Relaxed structures from a DFT study of an O vacancy near the interface of Al2O3 on GaN(0001)

They can include metastable forms and reference structures, such as a clean host or a free molecule. Learned potentials proposed many of the starting structures, and made any amorphous part.

A periodic cell (Al104Ga150H8N150O157), relaxed in HSE06:
569
Lattice="11.037 11.47 0 -11.92 11.47 0 -0.3313 -0.3754 23.6772" pbc="T T T"
N -3.618 5.502 0.042
N 0.799 10.086 0.032
N -4.056 16.982 0.043
N 0.342 21.561 0.027
N 2.529 4.014 0.067
N -0.524 4.791 0.12
N 4.76 6.284 0.145
N -3.179 13.93 0.11
N 8.297 13.931 0.113
N 2.082 15.479 0.079
N -0.968 16.257 0.127
N 0.332 1.694 0.184
N -4.518 8.559 0.15
N -7.579 9.37 0.183
N 3.921 9.365 0.169
N 9.134 10.883 0.238
N -5.382 11.647 0.231
N 6.093 11.646 0.238
N -0.105 13.16 0.195
N 4.303 17.742 0.171
N 1.688 7.067 0.253
N -1.432 7.836 0.286
N 6.965 8.562 0.276
N -2.32 10.892 0.276
N 1.238 18.535 0.252
N -1.885 19.305 0.284
Ga 4.312 4.482 0.735
Ga -8.941 10.634 0.732
Ga 2.549 10.626 0.732
Ga -6.764 12.959 0.666
Ga 4.715 12.964 0.677
Ga -9.764 13.672 0.691
Ga 1.717 13.668 0.704
Ga -4.563 15.212 0.669
Ga 6.912 15.213 0.673
Ga -1.006 3.016 0.766
Ga 1.225 5.247 0.795
Ga -1.902 6.008 0.798
Ga -4.924 6.755 0.77
Ga 3.484 7.579 0.81
Ga 0.343 8.359 0.83
Ga -5.814 9.832 0.823
Ga -0.509 11.337 0.793
Ga -3.619 12.201 0.846
Ga 7.859 12.203 0.841
Ga -1.445 14.479 0.772
Ga 3.867 15.946 0.751
Ga 0.782 16.715 0.802
Ga -2.34 17.477 0.808
Ga -5.37 18.201 0.814
Ga 3.036 19.05 0.818
Ga -0.103 19.83 0.825
Ga -0.973 22.812 0.77
Ga -2.794 9.086 0.878
Ga 8.712 9.102 0.919
Ga 5.649 9.854 0.869
N 2.111 2.208 2.663
N -0.977 2.978 2.718
N 4.306 4.499 2.702
N 1.228 5.268 2.738
N -1.866 6.02 2.749
N -4.949 6.792 2.73
N -8.942 10.629 2.699
N 2.543 10.624 2.701
N -0.524 11.377 2.736
N 10.946 11.379 2.721
N -6.737 12.919 2.658
N 4.744 12.919 2.667
N 1.671 13.676 2.675
N -1.418 14.446 2.722
N -4.523 15.205 2.671
N 6.953 15.204 2.675
N 3.863 15.967 2.714
N 0.785 16.738 2.744
N 6.528 6.784 2.757
N 3.439 7.568 2.75
N 0.354 8.334 2.766
N -2.756 9.095 2.802
N 8.731 9.099 2.83
N -5.833 9.86 2.759
N 5.642 9.865 2.79
N -3.631 12.165 2.773
N 7.847 12.164 2.772
N -2.307 17.491 2.757
N 2.994 19.039 2.754
N -0.09 19.805 2.762
Ga 0.352 1.701 3.349
Ga -8.49 12.412 3.335
Ga 2.991 12.409 3.341
Ga -6.282 14.692 3.325
Ga 5.198 14.693 3.333
Ga 2.549 3.981 3.353
Ga -0.537 4.754 3.383
Ga -3.638 5.504 3.358
Ga 4.756 6.275 3.367
Ga 1.673 7.048 3.389
Ga -1.421 7.807 3.387
Ga -4.523 8.573 3.401
Ga 6.957 8.574 3.413
Ga -7.613 9.364 3.367
Ga 3.862 9.36 3.383
Ga 0.797 10.116 3.398
Ga -2.298 10.887 3.394
Ga 9.182 10.896 3.408
Ga -5.413 11.66 3.362
Ga 6.068 11.668 3.377
Ga -0.087 13.17 3.358
Ga -3.194 13.957 3.368
Ga 8.285 13.959 3.366
Ga 2.107 15.451 3.362
Ga -0.977 16.222 3.388
Ga -4.076 16.967 3.371
Ga 4.32 17.749 3.357
Ga 1.231 18.519 3.392
Ga -1.856 19.275 3.401
Ga 0.349 21.59 3.391
N 0.348 1.694 5.309
N 2.54 3.985 5.313
N -0.535 4.75 5.338
N -3.629 5.519 5.31
N 4.757 6.291 5.317
N 1.665 7.043 5.338
N -1.415 7.809 5.337
N -4.512 8.59 5.344
N -7.613 9.36 5.319
N 3.864 9.357 5.33
N 0.785 10.107 5.342
N -2.293 10.882 5.342
N -5.402 11.655 5.312
N 6.078 11.657 5.324
N -8.497 12.409 5.296
N 2.983 12.407 5.302
N -0.093 13.164 5.316
N -3.18 13.942 5.323
N 8.299 13.942 5.324
N -6.277 14.697 5.288
N 5.201 14.697 5.294
N 2.099 15.455 5.32
N -0.976 16.22 5.341
N -4.069 16.987 5.319
N 4.318 17.763 5.31
N 1.223 18.515 5.34
N -1.855 19.278 5.347
N 0.341 21.579 5.338
N 6.967 8.589 5.353
N 9.186 10.886 5.352
Ga 4.313 4.499 5.926
Ga -4.947 6.797 5.948
Ga -8.046 7.57 5.95
Ga -6.735 12.92 5.943
Ga 3.874 15.972 5.926
Ga -0.085 -0.08 5.993
Ga 2.103 2.202 5.969
Ga -0.969 2.964 5.975
Ga 1.225 5.261 5.984
Ga -1.867 6.025 5.964
Ga 6.53 6.796 5.953
Ga 3.43 7.568 5.957
Ga 0.345 8.322 5.985
Ga -2.733 9.093 5.971
Ga 8.747 9.094 5.977
Ga -5.845 9.872 5.954
Ga 5.634 9.873 5.962
Ga -8.935 10.632 5.969
Ga 2.543 10.632 5.978
Ga -0.528 11.387 5.99
Ga -3.631 12.152 5.957
Ga 7.848 12.156 5.968
Ga 4.744 12.921 5.952
Ga 1.663 13.672 5.974
Ga -1.41 14.433 5.977
Ga -4.514 15.207 5.951
Ga 6.965 15.21 5.95
Ga 0.785 16.732 5.987
Ga -2.307 17.494 5.97
Ga -0.094 19.795 5.987
N 2.096 2.201 7.931
N -0.959 2.952 7.938
N -4.065 3.742 7.9
N 4.311 4.511 7.869
N -1.87 6.022 7.915
N -4.937 6.815 7.893
N 6.54 6.814 7.896
N -8.051 7.575 7.899
N 3.425 7.574 7.904
N 0.348 8.314 7.939
N -2.713 9.092 7.921
N -5.846 9.882 7.901
N 5.631 9.883 7.908
N -8.946 10.631 7.919
N 2.533 10.63 7.925
N -11.993 11.377 7.949
N -0.514 11.376 7.946
N -3.625 12.141 7.91
N 7.851 12.142 7.919
N -6.746 12.922 7.89
N 4.733 12.923 7.898
N 1.656 13.671 7.935
N -1.4 14.423 7.938
N -4.507 15.21 7.899
N 3.872 15.983 7.87
N -2.311 17.491 7.918
N -0.092 19.785 7.94
N -3.154 20.562 7.925
N 1.217 5.26 7.956
N 0.777 16.732 7.958
Ga -2.741 2.456 8.539
Ga 2.569 3.978 8.542
Ga -6.709 6.302 8.488
Ga 4.768 6.299 8.489
Ga -4.5 8.618 8.511
Ga 6.978 8.618 8.514
Ga -7.615 9.367 8.536
Ga 3.863 9.364 8.541
Ga -5.407 11.673 8.547
Ga -3.182 13.924 8.536
Ga -6.286 14.705 8.501
Ga 5.194 14.707 8.505
Ga 2.131 15.45 8.542
Ga 0.35 1.671 8.63
Ga -0.573 4.749 8.577
Ga -3.635 5.53 8.556
Ga 1.675 7.056 8.575
Ga -1.412 7.789 8.582
Ga -10.686 10.085 8.613
Ga 0.791 10.084 8.613
Ga -2.283 10.881 8.574
Ga 9.195 10.881 8.578
Ga 6.069 11.674 8.559
Ga -8.498 12.404 8.581
Ga 2.981 12.403 8.585
Ga -0.092 13.14 8.627
Ga -1.013 16.218 8.578
Ga -4.077 16.998 8.555
Ga 1.237 18.527 8.574
Ga -1.852 19.26 8.583
N -6.694 6.322 10.411
N 4.782 6.318 10.411
N -4.487 8.67 10.443
N 6.99 8.669 10.445
N -6.288 14.726 10.426
N 5.191 14.727 10.43
N -2.738 2.459 10.475
N 2.598 3.977 10.504
N -3.664 5.535 10.519
N -1.407 7.755 10.537
N -7.624 9.38 10.477
N 3.853 9.375 10.481
N -2.258 10.888 10.521
N 9.22 10.887 10.525
N -5.429 11.719 10.493
N 6.044 11.72 10.508
N -8.521 12.4 10.537
N 2.958 12.397 10.54
N -3.178 13.93 10.472
N 2.161 15.449 10.504
N -4.104 17.003 10.516
N -1.847 19.224 10.536
N 0.347 1.638 10.63
N -0.603 4.745 10.553
N 1.697 7.029 10.558
N -10.673 10.02 10.577
N 0.805 10.019 10.578
N -0.095 13.108 10.623
N -1.042 16.216 10.552
N 1.259 18.5 10.558
Ga 1.223 5.218 11.006
Ga -4.528 15.19 11.049
Ga 0.784 16.688 11.004
Ga -1.005 2.931 11.144
Ga -4.087 3.721 11.052
Ga 4.376 4.555 11.069
Ga -4.964 6.875 11.068
Ga 6.513 6.871 11.063
Ga -7.985 7.59 11.081
Ga 3.49 7.585 11.083
Ga -2.702 9.112 11.088
Ga 8.775 9.109 11.089
Ga -5.844 9.925 11.056
Ga 5.631 9.922 11.065
Ga -1.444 14.401 11.141
Ga 3.938 16.029 11.073
Ga 2.124 2.217 11.21
Ga -8.938 10.617 11.209
Ga 2.541 10.614 11.211
Ga -3.636 12.146 11.162
Ga 7.841 12.146 11.167
Ga -6.767 12.991 11.158
Ga 4.704 12.996 11.171
Ga 1.683 13.687 11.202
Ga -1.944 6.023 11.271
Ga 0.341 8.237 11.253
Ga -11.986 11.27 11.295
Ga -0.507 11.273 11.293
Ga -2.385 17.492 11.268
Ga -0.1 19.707 11.251
H -3.596 12.113 12.702
H 7.885 12.112 12.707
O 1.095 5.039 12.839
O -4.884 7.4 12.83
O 6.587 7.386 12.825
O 0.656 16.5 12.835
O -7.586 7.515 12.881
O 3.877 7.496 12.884
O -2.392 8.969 12.919
O -6.142 10.003 12.872
O 5.328 9.982 12.88
O -7.099 13.385 12.934
O 4.346 13.425 12.94
O -4.604 14.844 12.872
O 6.873 14.844 12.876
O -7.172 16.229 12.92
O 4.326 16.253 12.92
O -2.842 20.428 12.917
O 1.399 13.928 13.041
O 1.839 2.472 13.053
O -1.09 3.01 13.081
O -2.443 6.142 13.134
O -0.239 10.716 13.091
O -8.919 10.844 13.097
O 2.563 10.837 13.097
O -1.525 14.476 13.078
O -2.885 17.605 13.129
O -0.683 22.173 13.091
O 0.233 7.859 13.166
O -0.212 19.321 13.16
Al -3.327 7.683 13.661
Al -6.322 14.765 13.742
Al 5.162 14.781 13.75
Al -3.779 19.141 13.658
Al 0.5 3.6 13.791
Al -6.174 8.391 13.803
Al 5.294 8.367 13.806
Al 0.072 15.057 13.787
Al -2.762 2.902 13.892
Al 4.021 6.061 13.914
Al 0.839 6.383 13.946
Al -7.306 10.901 13.933
Al -3.197 14.373 13.882
Al 3.596 17.552 13.912
Al 0.398 17.848 13.938
Al 4.168 10.871 13.951
Al -0.899 9.214 14.067
Al -1.348 20.671 14.064
Al -10.35 11.133 14.311
Al 1.135 11.148 14.308
Al 2.41 13.87 14.522
Al -9.104 13.876 14.554
O -0.294 5.24 14.828
O 2.428 6.195 14.774
O 6.97 8.611 14.848
O -3.268 12.803 14.751
O 8.21 12.798 14.751
O -0.73 16.706 14.826
O 1.994 17.674 14.753
Al -2.144 5.743 14.915
O -4.501 8.626 14.851
Al -2.581 17.207 14.906
O 5.093 6.845 15.038
O -7.219 9.428 14.97
O 4.253 9.403 14.982
O -6.395 11.944 15.018
O 5.089 11.936 15.008
O -7.806 15.047 15.011
O 3.684 15.061 15.004
O -6.388 6.873 15.055
O -1.832 7.628 15.106
O -2.274 19.091 15.098
O 0.412 0.779 15.172
O -2.504 4.023 15.183
O 0.71 9.639 15.236
O 9.441 10.24 15.209
O -2.029 10.254 15.215
O -8.889 12.225 15.234
O 2.599 12.219 15.224
O -0.025 12.261 15.173
O -5.268 14.449 15.224
O 6.218 14.443 15.229
O -2.946 15.49 15.179
O 0.263 21.092 15.238
O 1.33 3.15 15.369
Al -1.774 11.98 15.368
Al 9.697 11.965 15.367
O 0.92 14.617 15.353
Al -4.901 12.644 15.587
Al 6.581 12.633 15.598
O -3.952 5.943 15.665
O -4.386 17.413 15.659
Al -3.505 9.641 15.938
Al 7.961 9.632 15.932
Al -4.971 7.328 16.121
Al 6.492 7.313 16.118
Al -4.012 4.219 16.296
Al -4.453 15.694 16.286
Al 2.424 6.483 16.528
O -4.221 11.094 16.549
Al -7.427 12.313 16.504
Al 4.064 12.302 16.504
Al 1.988 17.965 16.502
Al 0.611 1.961 16.639
Al -0.168 5.044 16.63
O 7.259 11.083 16.552
Al 0.189 13.45 16.633
Al -0.594 16.542 16.627
Al 4.067 9.141 16.676
Al -7.407 9.162 16.658
Al -7.563 15.422 16.738
Al 3.906 15.426 16.732
O -1.156 1.433 16.836
O -8.89 8.22 16.842
O 2.567 8.215 16.847
O -1.589 12.925 16.836
O 0.758 6.448 16.927
Al 0.98 9.122 16.892
O 0.311 17.978 16.883
Al 0.524 20.554 16.892
O -1.749 5.825 16.965
Al -1.855 7.609 17.026
O -2.183 17.298 16.962
Al -2.305 19.079 17.004
O -3.502 8.279 17.082
O 7.969 8.271 17.079
O -5.772 12.906 17.204
O 5.713 12.885 17.209
O 5.311 8.023 17.332
O -6.149 8.06 17.348
O -8.106 13.835 17.303
O 3.381 13.833 17.291
O 3.265 5.222 17.436
O -0.701 8.896 17.441
O -5.987 15.991 17.371
O 5.482 15.985 17.375
O 2.79 16.685 17.412
O -1.162 20.36 17.445
O -0.034 3.538 17.519
O 3.979 10.745 17.461
O -7.505 10.754 17.461
O -0.439 15.034 17.505
O -2.966 3.817 17.778
O -3.41 15.294 17.775
Al -1.906 2.455 18.03
Al -2.361 13.928 18.026
Al -4.773 11.831 18.069
Al 6.711 11.807 18.088
O -10.438 12.859 18.128
O 1.062 12.872 18.126
O -9.94 9.852 18.474
O 1.558 9.862 18.475
Al -2.411 5.354 18.702
O -3.423 12.649 18.749
O 8.059 12.647 18.738
Al -2.85 16.832 18.691
O -1.768 7.222 19.005
Al -8.613 13.806 18.995
Al 2.86 13.795 18.977
O -2.234 18.686 19.011
Al -6.413 7.687 19.064
Al 5.226 7.773 19.125
Al -1.196 9.303 19.126
Al -1.69 20.75 19.128
O -5.573 10.794 19.246
Al -10.425 11.441 19.205
Al 1.097 11.453 19.21
Al -6.023 16.145 19.193
Al 5.449 16.115 19.2
O 5.918 10.8 19.277
O -0.627 11.024 19.316
O -1.114 22.469 19.315
Al 0.309 3.461 19.391
O 2.138 3.692 19.361
Al 2.965 5.343 19.372
O -6.833 6.02 19.418
O -7.742 8.817 19.424
O 3.765 8.826 19.444
O -2.791 10.119 19.367
O 8.627 10.053 19.409
Al -7.395 10.657 19.355
Al 4.114 10.662 19.364
Al -0.13 14.94 19.379
O 1.693 15.151 19.358
O -1.209 16.432 19.445
Al 2.487 16.794 19.374
O -0.922 2.187 19.518
O -0.769 4.957 19.46
O 4.703 6.077 19.457
O 1.691 6.649 19.465
O -1.363 13.673 19.5
O 1.225 18.115 19.461
Al 1.967 8.45 19.644
O -8.531 12.08 19.603
O 2.953 12.078 19.602
Al 1.49 19.92 19.65
O -3.942 5.206 19.708
Al -2.058 11.972 19.678
Al 9.385 11.956 19.686
O -7.115 14.785 19.673
O 4.358 14.758 19.678
O -4.377 16.703 19.705
Al -0.18 6.666 19.811
Al 7.02 9.456 19.768
Al -0.645 18.135 19.818
O -4.99 8.104 19.943
Al -4.365 9.691 19.868
O 0.13 8.505 20.086
O -0.341 19.967 20.084
O -10.354 11.191 21.126
O 1.145 11.188 21.14
O 0.54 3.629 21.314
O 3.069 5.15 21.297
O -7.51 10.625 21.318
O 3.985 10.65 21.338
O -5.192 13.564 21.343
O 0.09 15.101 21.312
O 2.602 16.612 21.305
O -2.604 12.103 21.41
O 8.834 12.086 21.408
O 6.285 13.59 21.354
O 2.062 8.65 21.47
O -9.449 8.657 21.467
O -8.512 13.764 21.537
O -6.098 16.24 21.54
O 5.36 16.257 21.536
O -2.516 3.861 21.589
O -0.692 6.322 21.555
O 7.194 9.658 21.581
O -4.236 9.759 21.637
O 2.959 13.762 21.554
Al -6.678 14.423 21.556
Al 4.79 14.428 21.559
O -2.967 15.333 21.587
Al -4.32 16.608 21.649
O -1.176 17.782 21.554
Al -3.878 5.132 21.652
O -3.46 6.923 21.728
O -6.655 7.649 21.746
O 4.922 7.674 21.711
O -1.447 9.262 21.737
Al -8.763 11.93 21.658
Al 2.723 11.934 21.677
O -3.956 18.43 21.706
O -1.911 20.723 21.735
Al 2.243 3.659 21.849
Al 0.49 9.586 21.758
Al 0.02 21.063 21.755
Al -0.871 4.525 21.91
Al 4.509 5.912 21.95
Al -4.85 8.072 21.889
Al -3.58 13.604 21.9
Al 7.897 13.609 21.902
Al 1.791 15.12 21.864
Al -1.319 15.986 21.92
Al -7.824 9.009 22.004
Al 3.69 9.025 21.982
Al 4.033 17.374 21.986
Al -1.849 7.527 22.136
Al 6.639 8.084 22.118
Al 8.706 10.443 22.077
Al -2.71 10.476 22.133
Al -2.314 19.001 22.134
H -0.023 1.306 22.843
H 1.352 6.72 22.912
H -5.677 11.239 22.89
H 5.776 11.232 22.896
H -0.457 12.766 22.853
H 0.909 18.186 22.912
N -8.832 11.989 23.64
N -6.659 14.343 23.649
N 2.65 11.987 23.656
N 4.814 14.343 23.657
